Relaxed surfaces of HfCo2Si2 (I4/mmm)

Miller indices refer to the conventional cell with roughly a = 3.7 Å, c = 9.5 Å. A slab's termination, or an adsorbate's site, needn't be the most stable one. Unless it was free, the lattice is the bulk crystal's, which may come from another functional.

A (112) slab (12 Co, 6 Hf and 12 Si atoms), relaxed in r2SCAN:
30
Lattice="5.2332 0 0 0 5.4424 0 0 0 27.5896" pbc="T T F"
Si 0 3.167 7.433
Co 1.338 1.553 8.105
Co 3.895 1.553 8.105
Hf 2.617 4.256 8.251
Si 0 5.274 8.459
Si 2.617 1.899 9.817
Co 1.293 0.179 10.324
Co 3.941 0.179 10.324
Hf 0 2.908 10.331
Si 2.617 3.937 10.947
Si 0 0.647 12.078
Hf 2.617 1.649 12.642
Co 1.305 4.396 12.655
Co 3.929 4.396 12.655
Si 0 2.686 13.2
Si 2.617 4.835 14.39
Hf 0 0.43 14.947
Co 1.312 3.125 14.935
Co 3.921 3.125 14.935
Si 2.617 1.432 15.511
Si 0 3.584 16.643
Co 1.324 1.899 17.265
Co 3.909 1.899 17.265
Hf 2.617 4.613 17.258
Si 0 0.18 17.772
Si 2.617 2.248 19.13
Hf 0 3.265 19.338
Co 1.279 0.526 19.484
Co 3.954 0.526 19.484
Si 2.617 4.355 20.157

A (215) slab (18 Co, 9 Hf and 18 Si atoms), relaxed in r2SCAN:
45
Lattice="7.5502 0 0 -3.0162 6.9216 0 0 0 25.6283" pbc="T T F"
Si 5.097 0.782 7.594
Co 3.037 0.158 7.718
Si 1.624 1.938 7.874
Hf 1.983 4.663 8.13
Co 3.79 2.508 8.194
Si -0.712 5.297 8.723
Co 4.688 4.816 8.791
Hf -0.845 2.534 9.136
Si 3.556 6.672 9.117
Co 1.145 0.282 9.367
Co 1.987 2.674 10.04
Hf 3.914 0.4 10.246
Si 4.109 3.277 10.192
Si 0.703 4.472 10.479
Co 2.853 5.084 10.618
Co 6.799 0.491 11.228
Si 1.376 1.064 11.42
Hf -1.836 5.161 11.548
Si 5.574 2.286 11.694
Co 0.158 2.865 11.884
Co 1.062 5.239 12.517
Si 3.189 5.839 12.686
Hf 3.016 2.97 12.814
Si 2.844 0.101 12.943
Co 4.97 0.701 13.112
Co 5.875 3.075 13.744
Si 0.458 3.655 13.934
Hf 0.318 0.779 14.08
Si 4.656 4.876 14.209
Co -0.766 5.449 14.401
Co 3.18 0.856 15.01
Si 5.329 1.468 15.15
Si 1.923 2.663 15.437
Hf 2.119 5.54 15.382
Co 4.045 3.266 15.588
Co 4.887 5.658 16.262
Hf -0.673 3.406 16.492
Si -0.54 6.189 16.512
Co 1.344 1.124 16.838
Si 6.744 0.643 16.905
Co 2.242 3.432 17.434
Hf 4.049 1.277 17.498
Si 4.408 4.002 17.755
Co 2.995 5.782 17.91
Si 0.935 5.158 18.035

A (217) slab (40 Co, 20 Hf and 40 Si atoms), relaxed in r2SCAN:
100
Lattice="8.2744 0 0 1.6549 15.0095 0 0 0 25.523" pbc="T T F"
Si 7.418 13.613 7.802
Si 6.677 5.931 7.915
Si 7.595 2.421 7.954
Co 5.924 3.854 7.985
Co 6.734 11.485 7.991
Hf 1.634 14.678 7.956
Si 8.39 10.113 8.077
Co 8.341 4.51 8.433
Co 9.103 12.213 8.37
Hf 5.068 1.136 8.779
Si 3.287 7.467 8.816
Hf 5.808 8.648 8.823
Si 4.202 14.986 8.801
Co 2.445 5.324 8.905
Co 3.33 12.903 8.894
Si 4.034 3.832 9.041
Si 4.86 11.318 9.052
Co 4.921 5.965 9.274
Co 5.777 13.461 9.34
Hf 1.645 2.476 9.679
Hf 2.478 10.037 9.683
Co 7.477 6.63 9.847
Si 8.342 8.661 9.911
Co 8.281 14.11 9.923
Si 7.476 1.182 10.037
Si 0.834 5.218 10.318
Si 1.689 12.7 10.3
Co 1.696 7.27 10.396
Co 2.526 14.773 10.442
Hf 6.603 3.834 10.521
Hf 7.431 11.359 10.602
Co 3.282 0.379 10.944
Co 4.133 7.887 10.927
Si 4.122 2.462 11.01
Si 4.953 9.977 11.025
Si 5.795 6.486 11.262
Si 6.59 13.987 11.342
Co 6.64 8.555 11.411
Co 5.783 1.036 11.451
Hf 3.327 5.104 11.677
Hf 4.138 12.635 11.727
Co 8.287 1.67 12.003
Co 9.098 9.176 11.957
Si 0.832 3.724 12.08
Si 1.65 11.227 12.094
Si 2.476 7.769 12.389
Si 1.658 0.263 12.468
Co 2.493 2.319 12.506
Co 3.316 9.819 12.502
Hf 8.272 6.377 12.771
Hf 9.104 13.9 12.752
Co 4.953 2.948 13.017
Co 5.786 10.458 13.021
Si 5.789 5.005 13.055
Si 6.626 12.508 13.134
Si 6.615 1.543 13.443
Si 7.452 9.05 13.43
Co 7.434 3.597 13.52
Co 8.278 11.101 13.566
Hf 4.12 0.164 13.846
Hf 4.964 7.642 13.796
Co 1.664 4.231 14.072
Co 2.462 11.722 14.112
Si 2.512 6.29 14.181
Si 3.307 13.79 14.261
Si 3.325 2.805 14.513
Si 4.149 10.3 14.498
Co 4.165 4.888 14.579
Co 4.968 12.39 14.596
Hf 1.67 8.918 14.921
Hf 0.844 1.434 15.002
Co 6.576 5.503 15.081
Co 7.405 13.007 15.127
Si 6.613 0.049 15.205
Si 7.413 7.577 15.223
Si 8.246 4.085 15.486
Co 0.821 6.167 15.6
Si 9.035 11.616 15.612
Co 1.625 13.647 15.676
Hf 5.802 2.791 15.844
Hf 6.624 10.24 15.84
Co 3.325 6.816 16.183
Co 4.181 14.312 16.249
Si 3.413 1.435 16.482
Si 4.242 8.959 16.471
Co 5.772 7.374 16.629
Co 6.657 14.953 16.618
Hf 2.379 4.132 16.744
Si 4.9 5.291 16.722
Hf 3.294 11.629 16.7
Si 5.815 12.81 16.707
Co 7.38 0.758 17.09
Co 8.273 8.064 17.153
Si 8.986 10.164 17.446
Co 1.523 1.413 17.538
Co 2.368 8.792 17.532
Si 8.127 2.846 17.569
Hf 7.468 5.599 17.567
Si 2.425 14.346 17.608
Si 1.684 6.664 17.721

A (102) slab (28 Co, 14 Hf and 28 Si atoms), relaxed in r2SCAN:
70
Lattice="3.7004 0 0 0 24.1548 0 0 0 25.2349" pbc="T T F"
Co 1.85 14.094 7.716
Co 1.85 1.8 7.769
Hf 1.85 17.358 7.923
Si 0 15.144 8.045
Si 1.85 11.86 8.123
Si 0 2.838 8.196
Si 1.85 23.769 8.193
Co 0 12.872 8.908
Co 0 0.647 8.988
Co 0 18.85 9.025
Hf 0 21.975 9.145
Co 0 6.913 9.152
Hf 0 10.08 9.171
Si 1.85 19.921 9.309
Si 1.85 7.922 9.509
Si 0 4.749 9.637
Si 0 16.78 9.788
Hf 1.85 14.711 10.331
Hf 1.85 2.648 10.36
Co 1.85 5.713 10.425
Co 1.85 11.751 10.432
Co 1.85 17.808 10.479
Co 1.85 23.75 10.485
Si 0 12.698 11.118
Si 1.85 21.6 11.119
Si 0 0.564 11.193
Si 1.85 9.623 11.161
Hf 0 7.556 11.831
Co 0 4.525 11.875
Co 0 10.607 11.893
Co 0 16.635 11.939
Hf 0 19.571 11.891
Co 0 22.582 11.877
Si 0 14.507 12.538
Si 0 2.429 12.613
Si 1.85 5.483 12.622
Si 1.85 17.56 12.697
Hf 1.85 12.496 13.344
Co 1.85 15.432 13.296
Co 1.85 21.46 13.342
Hf 1.85 0.356 13.404
Co 1.85 3.387 13.36
Co 1.85 9.485 13.358
Si 1.85 7.348 14.041
Si 0 10.467 14.116
Si 1.85 19.369 14.117
Si 0 22.444 14.074
Co 0 8.317 14.75
Co 0 2.199 14.81
Co 0 14.259 14.756
Co 0 20.316 14.803
Hf 0 5.264 14.875
Hf 0 17.356 14.904
Si 1.85 15.287 15.447
Si 1.85 3.163 15.598
Si 0 24.145 15.726
Si 0 12.146 15.926
Co 1.85 0.999 16.083
Hf 1.85 10.092 16.09
Hf 1.85 21.987 16.064
Co 1.85 7.265 16.247
Co 1.85 13.217 16.21
Co 1.85 19.195 16.327
Si 1.85 5.074 17.039
Si 0 8.298 17.042
Si 0 20.207 17.112
Si 1.85 16.923 17.19
Hf 0 14.709 17.312
Co 0 6.112 17.466
Co 0 17.973 17.519

A (101) slab (10 Co, 5 Hf and 10 Si atoms), relaxed in r2SCAN:
25
Lattice="3.7004 0 0 -1.8502 5.1182 0 0 0 31.4103" pbc="T T F"
Si 1.85 0.226 7.489
Co 0 1.361 7.936
Hf 1.85 3.835 8.886
Co 1.85 0.888 9.671
Si 0 2.024 10.049
Si 0 4.202 10.957
Co 0 0.232 11.393
Hf 1.85 2.438 12.238
Co 0 4.667 13.12
Si 0 0.69 13.559
Si 0 2.857 14.399
Co 1.85 3.998 14.843
Hf 1.85 1.105 15.705
Co 0 3.331 16.567
Si 1.85 4.471 17.011
Si 0 1.52 17.851
Co 1.85 2.662 18.29
Hf 0 4.891 19.172
Co 0 1.979 20.017
Si 1.85 3.126 20.454
Si 0 0.186 21.362
Co 1.85 1.322 21.74
Hf 0 3.493 22.525
Co 0 0.849 23.475
Si 1.85 1.984 23.921

A (323) slab (22 Co, 11 Hf and 22 Si atoms), relaxed in r2SCAN:
55
Lattice="7.5502 0 0 2.4246 8.8608 0 0 0 25.2558" pbc="T T F"
Si 8.237 6.969 7.587
Si 1.233 2.697 7.823
Co 5.973 7.614 7.774
Hf 0.097 0.121 8.012
Co 5.063 0.531 8.058
Si 2.776 0.869 8.326
Co 6.682 2.655 8.534
Si 4.532 6.226 8.682
Co 8.327 4.681 8.815
Hf 3.766 3.457 8.851
Co 2.402 6.515 9.232
Si 6.183 4.65 9.392
Si 5.948 1.109 9.91
Hf 7.183 7.314 9.943
Co 4.45 8.178 9.888
Co 3.77 1.158 10.4
Hf 0.96 2.067 10.605
Si 2.317 8.26 10.603
Si 1.986 4.771 10.666
Co 5.579 3.025 10.886
Co 7.39 4.829 11.343
Si 3.438 3.103 11.51
Hf 4.535 5.726 11.606
Si 5.601 8.375 11.82
Co 9.211 6.596 11.91
Co 3.497 8.411 12.416
Hf 5.737 0.496 12.628
Si 7.063 6.68 12.57
Si 6.835 3.173 12.685
Co 2.85 1.442 12.84
Co 4.687 3.257 13.346
Si 0.747 1.479 13.436
Hf 1.812 4.127 13.649
Si 2.91 6.751 13.746
Co 6.507 5.024 13.913
Co 8.318 6.828 14.37
Si 4.361 5.082 14.589
Si 4.031 1.594 14.652
Hf 5.388 7.786 14.651
Co 2.578 8.695 14.856
Hf 6.715 2.54 15.313
Si 7.949 8.744 15.346
Co 1.898 1.676 15.368
Si 7.715 5.203 15.864
Co 3.946 3.338 16.023
Co 5.571 5.172 16.441
Hf 2.581 6.396 16.405
Si 1.815 3.627 16.574
Co 7.216 7.198 16.722
Si 1.147 0.123 16.93
Co 6.41 0.462 17.198
Hf 3.826 0.872 17.243
Si 5.115 7.157 17.432
Co 7.925 2.24 17.481
Si 5.661 2.884 17.668

A (305) slab (20 Co, 10 Hf and 20 Si atoms), relaxed in r2SCAN:
50
Lattice="3.7004 0 0 -1.8502 17.0452 0 0 0 26.17" pbc="T T F"
Si 0 5.202 7.588
Co 1.85 6.122 8.333
Si 1.85 9.554 8.382
Hf 1.85 3.4 8.669
Co 1.85 0.102 8.879
Co 0 10.591 9.005
Si 0 1.179 9.134
Si 0 14.957 9.463
Hf 0 7.91 9.555
Co 0 5.055 9.882
Co 1.85 16.041 10.18
Si 1.85 6.028 10.52
Hf 1.85 13.167 10.533
Si 0 2.971 10.696
Co 1.85 9.983 10.66
Si 0 11.066 11.196
Co 1.85 3.994 11.378
Hf 1.85 0.975 11.492
Si 1.85 8.026 11.695
Co 0 15.06 11.75
Co 0 9.065 12.284
Si 1.85 16.075 12.407
Si 0 12.997 12.576
Hf 0 6.026 12.688
Co 0 3.005 12.91
Co 1.85 14.023 13.26
Hf 1.85 11.002 13.482
Si 1.85 4.031 13.594
Si 0 0.953 13.763
Co 1.85 7.963 13.886
Co 1.85 1.968 14.42
Si 0 9.002 14.475
Hf 0 16.053 14.678
Co 0 13.034 14.792
Si 1.85 5.962 14.974
Co 0 7.045 15.51
Si 1.85 14.057 15.474
Hf 0 3.861 15.637
Si 0 11 15.65
Co 0 0.987 15.99
Co 1.85 11.973 16.288
Hf 1.85 9.118 16.615
Si 1.85 2.071 16.707
Si 1.85 15.849 17.036
Co 1.85 6.437 17.165
Co 0 16.926 17.291
Hf 0 13.628 17.501
Si 0 7.474 17.788
Co 0 10.906 17.836
Si 1.85 11.826 18.582
